Relaxed crystal structures

Li2Ga2TeS3 (C2), relaxed in r2SCAN+rVV10:
{"group": "C2", "cell": {"a": 11.874, "b": 5.66, "c": 5.855, "beta": 117.35}, "sites": [["Li", "4c", 0.1452, 0, 0.8661], ["Ga", "4c", 0.1285, 0.4532, 0.3913], ["Te", "2a", 0, 0.7189, 0], ["S", "2b", 0, 0.2285, 0.5], ["S", "4c", 0.2507, 0.2096, 0.2822]]}
